Relaxed structures from a DFT study of these cases:
- TiCl4 adsorbed on a full inhibitor layer of aniline (bound by aniline + OH* → C6H6N* + H2O; 2.7 per nm²) on amorphous TiO2 with 4.1 OH per nm²
- the reaction O-H* + TiCl4 → O-TiCl3* + HCl at a full inhibitor layer of aniline (bound by aniline + OH* → C6H6N* + H2O; 2.7 per nm²) on amorphous TiO2 with 4.1 OH per nm²
- the reaction [C6H6N]* + TiCl4 → Cl* + [C6H6N]TiCl3 at a full inhibitor layer of aniline (bound by aniline + OH* → C6H6N* + H2O; 2.7 per nm²) on amorphous TiO2 with 4.1 OH per nm²
- TiCl4 adsorbed on a full inhibitor layer of aniline (bound by aniline + OH* → C6H6N* + H2O; 2.7 per nm²), less one molecule per cell, on amorphous TiO2 with 4.1 OH per nm²
- the reaction O-H* + TiCl4 → O-TiCl3* + HCl at a full inhibitor layer of aniline (bound by aniline + OH* → C6H6N* + H2O; 2.7 per nm²), less one molecule per cell, on amorphous TiO2 with 4.1 OH per nm²
- the reaction [C6H6N]* + TiCl4 → Cl* + [C6H6N]TiCl3 at a full inhibitor layer of aniline (bound by aniline + OH* → C6H6N* + H2O; 2.7 per nm²), less one molecule per cell, on amorphous TiO2 with 4.1 OH per nm²

They can include metastable forms and reference structures, such as a clean host or a free molecule. Learned potentials proposed many of the starting structures, and made any amorphous part.

A slab (C24Cl4H26N4O71Ti37), relaxed in r2SCAN+rVV10 with the first 47 atoms held:
166
Lattice="13 0 0 -6.5 11.2583 0 0 0 30" pbc="T T F"
O 7.145 3.862 6
O -3.152 5.491 6.403
O 4.19 3.112 6.476
O 3.922 0.177 6.751
Ti 8.773 4.061 6.781
O -2.293 8.465 6.923
O 9.6 2.466 7.042
Ti 5.65 3.967 7.07
Ti -2.344 6.75 7.475
Ti 3.905 1.723 7.724
O 5.365 5.664 7.66
Ti -2.189 10.043 7.885
O -0.652 6.258 7.987
Ti 9.406 1.253 8.396
O 8.118 4.448 8.43
O 4.618 8.38 8.356
O 4.009 11.092 8.418
O 5.609 2.754 8.466
O 7.615 0.843 8.588
O 2.293 1.978 8.579
O -0.467 9.516 8.633
O -3.709 9.711 8.83
Ti 5.281 6.845 9.042
O 4.681 0.531 9.054
O -3.212 6.684 9.059
O 7.301 7.459 9.077
O 1.489 4.777 9.332
O 6.505 10.214 9.357
Ti 4.756 9.804 9.48
Ti 6.247 1.338 9.596
Ti 8.244 5.801 9.605
Ti 0.101 5.889 9.558
Ti -5.105 9.102 9.731
O 9.809 2.031 9.945
O 3.756 6.204 9.909
Ti 1.299 1.832 10.098
Ti 0.307 9.35 10.187
O 2.165 9.78 10.227
O -0.526 1.768 10.281
O 6.402 5.481 10.282
O 0.693 7.411 10.531
Ti 2.87 4.807 10.566
O -1.097 5.112 10.661
O 4.293 3.589 10.766
O 5.373 8.192 10.752
O -0.17 11.157 10.923
O 1.778 0.325 10.963
O 6.781 2.572 11.092
Ti 10.99 1.433 11.202
O 8.909 5.056 11.163
O 1.808 3.085 11.334
O -1.374 8.976 11.288
O 4.39 10.739 11.266
Ti 5.8 4.255 11.442
O -4.372 8.742 11.411
Ti -2.449 4.967 11.845
Ti 2.671 10.155 11.952
O 1.951 5.525 12.097
O 8.779 0.742 12.163
O 10.686 3.067 12.154
O 4.655 5.604 12.309
Ti 1.526 7.304 12.271
O 3.125 8.156 12.313
Ti -2.839 8.581 12.323
Ti 5.052 7.526 12.372
O 0.946 9.344 12.43
O -2.434 6.772 12.547
Ti 2.163 0.061 12.726
Ti 7.452 1.841 12.702
Ti -0.725 10.385 12.664
O -2.678 10.566 12.79
O 6.777 6.975 12.986
O 11.964 1.213 13.101
Ti 1.823 3.374 13.208
O 6.22 3.894 13.344
O 6.271 0.714 13.484
O 5.461 8.981 13.502
O 2.081 1.624 13.582
O -5.551 10.298 13.576
O -2.233 4.771 13.814
Ti -1.5 3.018 13.882
O 0.221 3.7 13.945
O 0.505 6.88 13.852
Ti 5.475 10.84 13.94
O -3.807 8.18 14.049
O -1.073 9.08 14.009
O 3.511 10.545 13.995
O 8.308 2.679 14.13
Ti 4.668 4.994 14.126
H 0.485 5.944 14.115
Ti 7.273 8.311 14.053
O 3.185 3.999 14.229
Ti -2.979 6.454 14.42
O 4.169 6.733 14.491
O 8.479 5.642 14.919
H 7.104 0.419 15.037
Ti 7.37 4.247 15.028
O 10.699 2.383 15.345
Ti -0.157 8.198 15.302
O 1.39 9.087 15.389
O 7.906 0.428 15.594
O 5.817 5.012 15.601
Ti 2.829 10.167 15.639
H 2.807 0.804 15.66
O -1.794 6.952 15.667
O 6.658 7.914 15.714
H 0.221 2.303 15.815
H -2.925 9.719 15.776
N 5.922 10.983 15.765
Ti 8.976 1.986 15.868
Ti 4.928 7.358 16.057
H 5.757 10.018 16.072
C 3.646 0.545 16.291
O 4.022 8.92 16.258
C -2.432 10.484 16.363
O 8.002 3.32 16.522
C 0.424 1.745 16.715
C 0.085 0.389 16.793
Cl 0.748 6.394 16.863
C 4.28 1.543 17.026
H 3.943 2.571 16.958
N 9.816 0.43 17.066
H 10.823 0.557 17.155
N -0.791 8.839 17.179
C -1.346 10.149 17.175
N 4.327 6.448 17.63
H 1.279 3.431 17.7
Cl -2.12 4.698 17.726
H 3.317 6.552 17.732
Ti -1.685 6.917 17.686
C 1.039 2.377 17.781
H 0.027 8.853 17.786
C 5.326 1.202 17.875
Cl -3.721 7.751 17.949
H 6.912 5.974 18.026
H 6.673 9.878 18.023
C -6.092 10.936 17.962
C -0.746 11.143 17.954
H 3.032 9.295 18.265
C 9.244 0.172 18.36
H 5.813 1.963 18.475
C 4.861 5.611 18.592
H 0.071 10.876 18.613
C 6.25 5.449 18.707
H 8.888 2.251 18.798
C 2.636 10.122 18.845
C 1.355 1.667 18.935
C 1.045 0.314 19.015
C 8.792 1.229 19.152
H 2.948 5.048 19.403
C 4.024 4.929 19.489
C 6.781 4.651 19.707
H 1.854 2.163 19.758
H 7.859 4.56 19.789
Cl -0.872 7.144 19.764
H -5.197 11.003 19.9
C 2.066 9.878 20.09
C 8.234 0.978 20.397
H 1.985 8.859 20.449
C 4.566 4.136 20.488
C 5.945 3.998 20.609
C 1.611 10.934 20.868
H 7.896 1.809 21.002
H 3.908 3.632 21.186
H 6.358 3.402 21.413
H 1.167 10.745 21.838

A slab (C24Cl4H26N4O71Ti37), relaxed in r2SCAN+rVV10 with the first 47 atoms held:
166
Lattice="13 0 0 -6.5 11.2583 0 0 0 30" pbc="T T F"
O 7.145 3.862 6
O -3.152 5.491 6.403
O 4.19 3.112 6.476
O 3.922 0.177 6.751
Ti 8.773 4.061 6.781
O -2.293 8.465 6.923
O 9.6 2.466 7.042
Ti 5.65 3.967 7.07
Ti -2.344 6.75 7.475
Ti 3.905 1.723 7.724
O 5.365 5.664 7.66
Ti -2.189 10.043 7.885
O -0.652 6.258 7.987
Ti 9.406 1.253 8.396
O 8.118 4.448 8.43
O 4.618 8.38 8.356
O 4.009 11.092 8.418
O 5.609 2.754 8.466
O 7.615 0.843 8.588
O 2.293 1.978 8.579
O -0.467 9.516 8.633
O -3.709 9.711 8.83
Ti 5.281 6.845 9.042
O 4.681 0.531 9.054
O -3.212 6.684 9.059
O 7.301 7.459 9.077
O 1.489 4.777 9.332
O 6.505 10.214 9.357
Ti 4.756 9.804 9.48
Ti 6.247 1.338 9.596
Ti 8.244 5.801 9.605
Ti 0.101 5.889 9.558
Ti -5.105 9.102 9.731
O 9.809 2.031 9.945
O 3.756 6.204 9.909
Ti 1.299 1.832 10.098
Ti 0.307 9.35 10.187
O 2.165 9.78 10.227
O -0.526 1.768 10.281
O 6.402 5.481 10.282
O 0.693 7.411 10.531
Ti 2.87 4.807 10.566
O -1.097 5.112 10.661
O 4.293 3.589 10.766
O 5.373 8.192 10.752
O -0.17 11.157 10.923
O 1.778 0.325 10.963
O 6.781 2.573 11.092
Ti 10.99 1.433 11.201
O 8.909 5.054 11.163
O 1.807 3.085 11.334
O -1.372 8.975 11.289
O 4.39 10.74 11.266
Ti 5.8 4.255 11.442
O -4.372 8.742 11.41
Ti -2.449 4.966 11.845
Ti 2.672 10.154 11.953
O 1.949 5.526 12.096
O 8.78 0.742 12.164
O 10.685 3.066 12.155
O 4.653 5.603 12.308
Ti 1.524 7.304 12.273
O 3.124 8.156 12.312
Ti -2.839 8.58 12.323
Ti 5.051 7.525 12.372
O 0.946 9.345 12.432
O -2.434 6.77 12.547
Ti 2.162 0.06 12.726
Ti 7.452 1.841 12.702
Ti -0.725 10.384 12.665
O -2.678 10.564 12.789
O 6.776 6.973 12.986
O 11.964 1.212 13.103
Ti 1.82 3.372 13.208
O 6.217 3.895 13.346
O 6.269 0.715 13.484
O 5.462 8.981 13.499
O 2.079 1.624 13.581
O -5.551 10.297 13.576
O -2.236 4.769 13.815
Ti -1.503 3.016 13.884
O 0.218 3.699 13.945
O 0.506 6.88 13.856
Ti 5.475 10.839 13.941
O -3.807 8.178 14.047
O -1.072 9.082 14.011
O 3.511 10.542 13.994
O 8.304 2.679 14.131
Ti 4.666 4.994 14.125
H 0.482 5.944 14.116
Ti 7.273 8.31 14.051
O 3.182 3.999 14.229
Ti -2.981 6.451 14.42
O 4.168 6.734 14.488
O 8.477 5.641 14.92
H 7.105 0.416 15.032
Ti 7.367 4.246 15.031
O 10.694 2.379 15.345
Ti -0.158 8.199 15.305
O 1.39 9.084 15.392
O 7.907 0.425 15.589
O 5.814 5.017 15.602
Ti 2.833 10.162 15.639
H 2.771 0.791 15.658
O -1.797 6.955 15.665
O 6.659 7.912 15.712
H 0.22 2.3 15.806
H -2.943 9.712 15.773
N 5.918 10.98 15.768
Ti 8.971 1.983 15.87
Ti 4.931 7.35 16.056
H 5.757 10.016 16.076
C 3.614 0.538 16.287
O 4.022 8.913 16.256
C -2.454 10.482 16.359
O 7.994 3.316 16.523
C 0.409 1.749 16.714
C 0.069 0.394 16.799
H 3.897 2.568 16.948
Cl 0.735 6.399 16.878
C 4.242 1.542 17.018
N 9.809 0.424 17.07
H 10.815 0.555 17.168
N -0.804 8.847 17.178
C -1.365 10.155 17.17
N 4.329 6.442 17.63
H 1.254 3.443 17.696
Cl -2.149 4.708 17.721
H 3.32 6.547 17.735
Ti -1.704 6.927 17.683
C 1.011 2.389 17.782
H 0.01 8.865 17.79
C 5.292 1.211 17.866
Cl -3.74 7.763 17.929
C -0.77 11.155 17.946
H 6.916 5.981 18.037
H 6.639 9.893 18.044
C -6.123 10.95 17.977
H 2.987 9.277 18.234
C 9.226 0.157 18.357
H 5.775 1.976 18.463
C 4.864 5.6 18.588
H 0.048 10.895 18.605
C 6.253 5.446 18.709
H 8.89 2.233 18.818
C 2.598 10.102 18.823
C 1.311 1.689 18.946
C 1 0.337 19.033
C 8.783 1.208 19.16
H 2.95 5.019 19.384
C 4.027 4.906 19.476
C 6.784 4.642 19.705
H 1.799 2.191 19.772
H 7.862 4.557 19.792
Cl -0.915 7.15 19.77
H -5.254 11.033 19.926
C 2.018 9.848 20.061
C 8.217 0.948 20.4
H 1.918 8.825 20.403
C 4.568 4.107 20.47
C 5.947 3.975 20.597
C 1.574 10.899 20.852
H 7.886 1.774 21.014
H 3.909 3.592 21.159
H 6.359 3.373 21.396
H 1.122 10.702 21.816

A slab (C24H26N4O71Ti36), relaxed in r2SCAN+rVV10 with the first 47 atoms held:
161
Lattice="13 0 0 -6.5 11.2583 0 0 0 30" pbc="T T F"
O 7.145 3.862 6
O -3.152 5.491 6.403
O 4.19 3.112 6.476
O 3.922 0.177 6.751
Ti 8.773 4.061 6.781
O -2.293 8.465 6.923
O 9.6 2.466 7.042
Ti 5.65 3.967 7.07
Ti -2.344 6.75 7.475
Ti 3.905 1.723 7.724
O 5.365 5.664 7.66
Ti -2.189 10.043 7.885
O -0.652 6.258 7.987
Ti 9.406 1.253 8.396
O 8.118 4.448 8.43
O 4.618 8.38 8.356
O 4.009 11.092 8.418
O 5.609 2.754 8.466
O 7.615 0.843 8.588
O 2.293 1.978 8.579
O -0.467 9.516 8.633
O -3.709 9.711 8.83
Ti 5.281 6.845 9.042
O 4.681 0.531 9.054
O -3.212 6.684 9.059
O 7.301 7.459 9.077
O 1.489 4.777 9.332
O 6.505 10.214 9.357
Ti 4.756 9.804 9.48
Ti 6.247 1.338 9.596
Ti 8.244 5.801 9.605
Ti 0.101 5.889 9.558
Ti -5.105 9.102 9.731
O 9.809 2.031 9.945
O 3.756 6.204 9.909
Ti 1.299 1.832 10.098
Ti 0.307 9.35 10.187
O 2.165 9.78 10.227
O -0.526 1.768 10.281
O 6.402 5.481 10.282
O 0.693 7.411 10.531
Ti 2.87 4.807 10.566
O -1.097 5.112 10.661
O 4.293 3.589 10.766
O 5.373 8.192 10.752
O -0.17 11.157 10.923
O 1.778 0.325 10.963
O 6.789 2.573 11.07
Ti 10.988 1.426 11.201
O 8.91 5.05 11.161
O 1.805 3.087 11.332
O -1.382 8.981 11.28
O 4.39 10.729 11.282
Ti 5.81 4.25 11.437
O -4.372 8.73 11.415
Ti -2.448 4.953 11.846
Ti 2.659 10.147 11.97
O 1.95 5.515 12.105
O 8.771 0.739 12.163
O 10.694 3.052 12.156
O 4.682 5.591 12.34
Ti 1.505 7.299 12.304
O 3.118 8.136 12.342
Ti -2.836 8.574 12.333
Ti 5.054 7.51 12.365
O 0.929 9.368 12.44
O -2.415 6.763 12.551
Ti -0.746 10.438 12.604
Ti 2.139 0.081 12.73
Ti 7.458 1.867 12.696
O -2.701 10.602 12.735
O 6.801 6.986 12.983
O 11.929 1.191 13.12
Ti 1.837 3.404 13.199
O 6.304 3.881 13.32
O 6.243 0.759 13.442
O 5.437 8.94 13.52
O 2.133 1.654 13.573
O -5.595 10.315 13.568
O -2.24 4.736 13.806
Ti -1.496 2.984 13.901
O 0.223 3.668 13.95
O 0.508 6.939 13.876
Ti 5.394 10.792 13.93
H 0.269 6.007 14.007
Ti 7.299 8.334 14.031
O -1.165 9.166 13.972
O 3.439 10.461 14.014
O 8.355 2.632 14.147
O -3.787 8.169 14.066
O 3.214 4.009 14.224
Ti 4.734 4.96 14.155
Ti -2.914 6.435 14.442
O 4.238 6.669 14.593
H 7.048 0.405 15.032
O 8.544 5.614 15.019
Ti 7.459 4.199 15.054
H -2.236 10.982 15.192
O 10.737 2.374 15.407
Ti -0.474 8.319 15.357
H 0.641 1.976 15.534
H 4.118 2.161 15.453
O 1.336 8.871 15.538
O 7.864 0.353 15.564
O 5.875 4.862 15.63
O -1.619 6.823 15.585
Ti 2.668 10.025 15.645
O 6.713 7.933 15.711
N 5.82 10.93 15.756
Ti 9.007 1.892 15.862
C 4.627 0.194 16.096
Ti 5.008 7.413 16.099
H 5.429 10.059 16.132
C 4.548 1.569 16.253
O 4.006 8.892 16.315
C 0.745 1.497 16.495
O 8.115 3.248 16.549
C 0.113 0.271 16.722
N -1.151 9.284 16.89
N 9.728 0.314 17.094
C -1.332 10.646 17.107
H 10.742 0.381 17.174
H 2.023 3.014 17.279
C 4.969 2.174 17.433
C 1.523 2.074 17.482
H 4.93 3.25 17.549
H 7.402 6.334 17.556
N 4.765 6.553 17.809
H -1.035 8.785 17.77
C -6.225 10.9 17.969
H 3.82 6.604 18.178
H 6.293 9.944 18.151
H 2.902 9.204 18.284
C -0.962 11.256 18.314
C 9.168 0.079 18.398
C 6.997 5.844 18.434
C 5.437 1.373 18.468
C 1.69 1.446 18.712
C 5.614 5.879 18.672
H 8.817 2.159 18.839
C 1.06 0.229 18.949
C 2.55 10.033 18.888
H 8.909 5.188 19.115
H -0.552 10.648 19.115
C 8.755 1.139 19.206
C 7.845 5.2 19.32
H 5.751 1.831 19.399
H 2.322 1.892 19.469
C 5.119 5.236 19.817
H -5.315 10.985 19.9
H 4.05 5.241 20.006
C 2.034 9.796 20.156
C 8.248 0.897 20.476
C 7.348 4.584 20.464
H 1.959 8.778 20.521
C 5.978 4.602 20.701
C 1.634 10.857 20.957
H 7.929 1.733 21.085
H 8.022 4.11 21.167
H 5.569 4.126 21.586
H 1.239 10.673 21.948

A slab (C24Cl4H26N4O71Ti37), relaxed in r2SCAN+rVV10 with the first 47 atoms held:
166
Lattice="13 0 0 -6.5 11.2583 0 0 0 30" pbc="T T F"
O 7.145 3.862 6
O -3.152 5.491 6.403
O 4.19 3.112 6.476
O 3.922 0.177 6.751
Ti 8.773 4.061 6.781
O -2.293 8.465 6.923
O 9.6 2.466 7.042
Ti 5.65 3.967 7.07
Ti -2.344 6.75 7.475
Ti 3.905 1.723 7.724
O 5.365 5.664 7.66
Ti -2.189 10.043 7.885
O -0.652 6.258 7.987
Ti 9.406 1.253 8.396
O 8.118 4.448 8.43
O 4.618 8.38 8.356
O 4.009 11.092 8.418
O 5.609 2.754 8.466
O 7.615 0.843 8.588
O 2.293 1.978 8.579
O -0.467 9.516 8.633
O -3.709 9.711 8.83
Ti 5.281 6.845 9.042
O 4.681 0.531 9.054
O -3.212 6.684 9.059
O 7.301 7.459 9.077
O 1.489 4.777 9.332
O 6.505 10.214 9.357
Ti 4.756 9.804 9.48
Ti 6.247 1.338 9.596
Ti 8.244 5.801 9.605
Ti 0.101 5.889 9.558
Ti -5.105 9.102 9.731
O 9.809 2.031 9.945
O 3.756 6.204 9.909
Ti 1.299 1.832 10.098
Ti 0.307 9.35 10.187
O 2.165 9.78 10.227
O -0.526 1.768 10.281
O 6.402 5.481 10.282
O 0.693 7.411 10.531
Ti 2.87 4.807 10.566
O -1.097 5.112 10.661
O 4.293 3.589 10.766
O 5.373 8.192 10.752
O -0.17 11.157 10.923
O 1.778 0.325 10.963
O 6.784 2.579 11.096
Ti 10.99 1.418 11.193
O 8.913 5.051 11.161
O 1.797 3.082 11.329
O -1.375 8.972 11.285
O 4.393 10.735 11.257
Ti 5.794 4.261 11.448
O -4.383 8.72 11.416
Ti -2.442 4.95 11.837
Ti 2.678 10.109 11.957
O 1.968 5.471 12.105
O 8.799 0.73 12.175
O 10.684 3.056 12.153
O 4.657 5.618 12.33
Ti 1.496 7.27 12.332
Ti -2.838 8.588 12.308
Ti 5.043 7.546 12.375
O 3.128 8.168 12.362
O 0.942 9.395 12.418
O -2.432 6.764 12.54
Ti -0.721 10.428 12.635
Ti 2.192 0.125 12.732
Ti 7.487 1.836 12.685
O -2.675 10.57 12.766
O 6.786 6.987 12.988
O 11.97 1.2 13.089
Ti 1.828 3.457 13.202
O 6.204 3.911 13.368
O 6.275 0.739 13.475
O 5.504 9.01 13.483
O 2.223 1.707 13.554
O -5.51 10.347 13.595
O -2.206 4.764 13.811
O 0.578 6.996 13.83
Ti -1.497 2.99 13.876
O 0.231 3.594 13.974
Ti 7.314 8.339 14.012
O -1.067 9.143 14.02
O 3.537 10.532 14.022
Ti 5.5 10.851 13.955
O 8.321 2.694 14.117
Ti 4.672 5.029 14.15
O -3.761 8.169 14.056
O 3.106 4.151 14.332
Ti -2.946 6.428 14.392
O 4.215 6.765 14.537
O 8.518 5.637 14.906
H 7.121 0.403 14.998
Ti 7.375 4.253 15.018
Ti -0.109 8.148 15.131
O 10.702 2.353 15.34
O 1.425 9.04 15.495
O 7.924 0.41 15.555
O 5.844 5.045 15.621
H 1.885 5.448 15.556
H 2.849 0.617 15.744
O -1.708 6.926 15.67
O 6.743 7.953 15.693
Ti 2.844 10.139 15.652
Ti 8.972 1.972 15.848
H -2.872 9.547 15.838
N 5.944 11.001 15.781
H 0.225 2.331 15.979
Ti 5.031 7.392 16.083
H 5.763 10.032 16.061
C 3.713 0.366 16.346
O 4.087 8.92 16.289
C -2.355 10.309 16.409
O 7.994 3.306 16.507
Cl 1.338 5.889 16.65
C 0.117 0.353 16.835
C 0.456 1.712 16.833
H 4.028 2.397 16.994
N 9.83 0.42 17.059
H 10.84 0.549 17.095
C 4.371 1.37 17.053
N -0.692 8.657 17.193
C -1.235 9.978 17.179
Cl -2.113 4.681 17.565
Ti -1.796 6.927 17.608
N 4.541 6.569 17.748
H 0.128 8.676 17.793
C 5.45 1.036 17.861
C 1.096 2.268 17.929
H 1.344 3.323 17.915
C -0.611 10.979 17.93
H 3.578 6.826 17.953
H 6.698 9.775 17.961
C -6.054 10.831 17.959
H 7.057 5.772 18.06
Cl -3.742 7.73 18.175
H 3.133 9.31 18.309
C 9.333 0.181 18.384
H 5.955 1.801 18.439
C 4.99 5.611 18.641
H 0.232 10.723 18.56
C 6.349 5.28 18.717
H 8.996 2.263 18.801
C 2.765 10.141 18.901
C 1.099 0.138 19.041
C 1.424 1.49 19.034
C 8.922 1.249 19.182
Cl -0.459 6.777 19.435
C 4.09 4.976 19.511
H 3.034 5.226 19.457
C 6.79 4.351 19.646
H 7.85 4.128 19.699
H 1.939 1.934 19.877
H -5.14 10.774 19.888
C 2.268 9.917 20.179
C 4.542 4.048 20.435
C 8.441 1.021 20.464
C 5.894 3.733 20.514
H 2.213 8.905 20.562
C 1.85 10.985 20.964
H 8.146 1.862 21.078
H 3.835 3.577 21.108
H 6.238 3.019 21.25
H 1.465 10.81 21.96

A slab (C24Cl3H25N4O71Ti37), relaxed in r2SCAN+rVV10 with the first 47 atoms held:
164
Lattice="13 0 0 -6.5 11.2583 0 0 0 30" pbc="T T F"
O 7.145 3.862 6
O -3.152 5.491 6.403
O 4.19 3.112 6.476
O 3.922 0.177 6.751
Ti 8.773 4.061 6.781
O -2.293 8.465 6.923
O 9.6 2.466 7.042
Ti 5.65 3.967 7.07
Ti -2.344 6.75 7.475
Ti 3.905 1.723 7.724
O 5.365 5.664 7.66
Ti -2.189 10.043 7.885
O -0.652 6.258 7.987
Ti 9.406 1.253 8.396
O 8.118 4.448 8.43
O 4.618 8.38 8.356
O 4.009 11.092 8.418
O 5.609 2.754 8.466
O 7.615 0.843 8.588
O 2.293 1.978 8.579
O -0.467 9.516 8.633
O -3.709 9.711 8.83
Ti 5.281 6.845 9.042
O 4.681 0.531 9.054
O -3.212 6.684 9.059
O 7.301 7.459 9.077
O 1.489 4.777 9.332
O 6.505 10.214 9.357
Ti 4.756 9.804 9.48
Ti 6.247 1.338 9.596
Ti 8.244 5.801 9.605
Ti 0.101 5.889 9.558
Ti -5.105 9.102 9.731
O 9.809 2.031 9.945
O 3.756 6.204 9.909
Ti 1.299 1.832 10.098
Ti 0.307 9.35 10.187
O 2.165 9.78 10.227
O -0.526 1.768 10.281
O 6.402 5.481 10.282
O 0.693 7.411 10.531
Ti 2.87 4.807 10.566
O -1.097 5.112 10.661
O 4.293 3.589 10.766
O 5.373 8.192 10.752
O -0.17 11.157 10.923
O 1.778 0.325 10.963
O 6.786 2.575 11.094
Ti 10.988 1.43 11.2
O 8.91 5.051 11.162
O 1.805 3.088 11.318
O -1.375 8.98 11.303
O 4.396 10.74 11.264
Ti 5.801 4.254 11.44
O -4.382 8.745 11.416
Ti -2.446 4.96 11.84
Ti 2.676 10.128 11.949
O 1.979 5.471 12.109
O 8.799 0.741 12.169
O 10.687 3.068 12.156
O 4.675 5.615 12.325
Ti 1.522 7.276 12.308
O 3.136 8.173 12.346
Ti -2.849 8.606 12.321
Ti 5.046 7.538 12.372
O 0.95 9.381 12.421
O -2.455 6.779 12.54
Ti 2.166 0.099 12.729
Ti 7.475 1.834 12.691
Ti -0.716 10.391 12.673
O -2.681 10.575 12.799
O 6.789 7.003 12.993
O 11.935 1.21 13.125
Ti 1.818 3.466 13.183
O 6.238 3.906 13.351
O 6.286 0.723 13.484
O 2.114 1.686 13.526
O 5.463 8.993 13.512
O -5.55 10.33 13.59
O -2.247 4.779 13.814
O 0.601 6.989 13.817
Ti -1.504 3.016 13.89
O 0.207 3.646 13.933
O -1.061 9.107 14.046
O 3.512 10.553 14.033
Ti 5.48 10.84 13.958
O 8.325 2.678 14.136
Ti 4.679 4.996 14.137
O -3.795 8.193 14.062
Ti 7.273 8.335 14.058
O 3.197 4.009 14.252
Ti -2.99 6.459 14.382
O 4.185 6.734 14.525
O 8.482 5.668 14.905
H 7.114 0.425 15.04
Ti 7.38 4.251 15.019
Ti -0.033 8.072 15.128
O 10.721 2.44 15.406
H 3.199 1.215 15.475
O 1.378 9.103 15.484
O 7.908 0.443 15.61
H 0.479 2.167 15.593
O 5.836 4.986 15.62
O -1.763 6.926 15.68
O 6.655 7.917 15.719
H -2.736 10.075 15.7
Ti 2.822 10.182 15.664
N 5.916 10.976 15.792
Ti 8.99 2.004 15.861
Ti 4.931 7.381 16.077
H 5.687 10.044 16.149
C 3.93 0.9 16.208
O 4.019 8.934 16.301
C -2.262 10.812 16.336
O 8.06 3.359 16.528
C 0.566 1.72 16.571
C 0.09 0.422 16.782
H 4.303 2.906 16.899
C 4.553 1.856 17.005
N 9.82 0.444 17.084
Cl 0.69 6.584 17.089
H 10.827 0.581 17.162
C -1.297 10.413 17.266
H 1.534 3.428 17.408
N -0.869 9.07 17.362
Ti -1.723 7.336 17.508
C 1.177 2.421 17.595
N 4.359 6.452 17.659
Cl -3.796 8.081 17.696
H 3.35 6.548 17.77
H 0.032 9.041 17.84
C 5.485 1.456 17.955
C -6.226 11.089 18.044
C 5.809 0.114 18.084
H 6.95 6.026 18.067
H 6.427 10.074 18.213
H 2.926 9.317 18.264
C 9.27 0.206 18.389
H 5.966 2.19 18.591
C 4.905 5.629 18.626
C 1.349 1.835 18.846
C 6.296 5.495 18.752
H 0.035 11.057 18.822
H 9.042 2.295 18.854
C 2.601 10.16 18.866
C 0.905 0.534 19.059
C 8.91 1.277 19.208
Cl -1.695 5.948 19.26
H 3 5.028 19.428
C 4.078 4.937 19.526
H 1.84 2.382 19.64
C 6.836 4.717 19.764
H 7.915 4.648 19.854
H 1.047 0.061 20.023
C 2.068 9.936 20.131
C 8.388 1.048 20.474
C 4.629 4.163 20.534
H 1.949 8.918 20.486
C 6.009 4.054 20.667
C 1.71 11.007 20.939
H 8.12 1.891 21.097
H 3.975 3.645 21.227
H 6.431 3.467 21.473
H 1.298 10.833 21.925
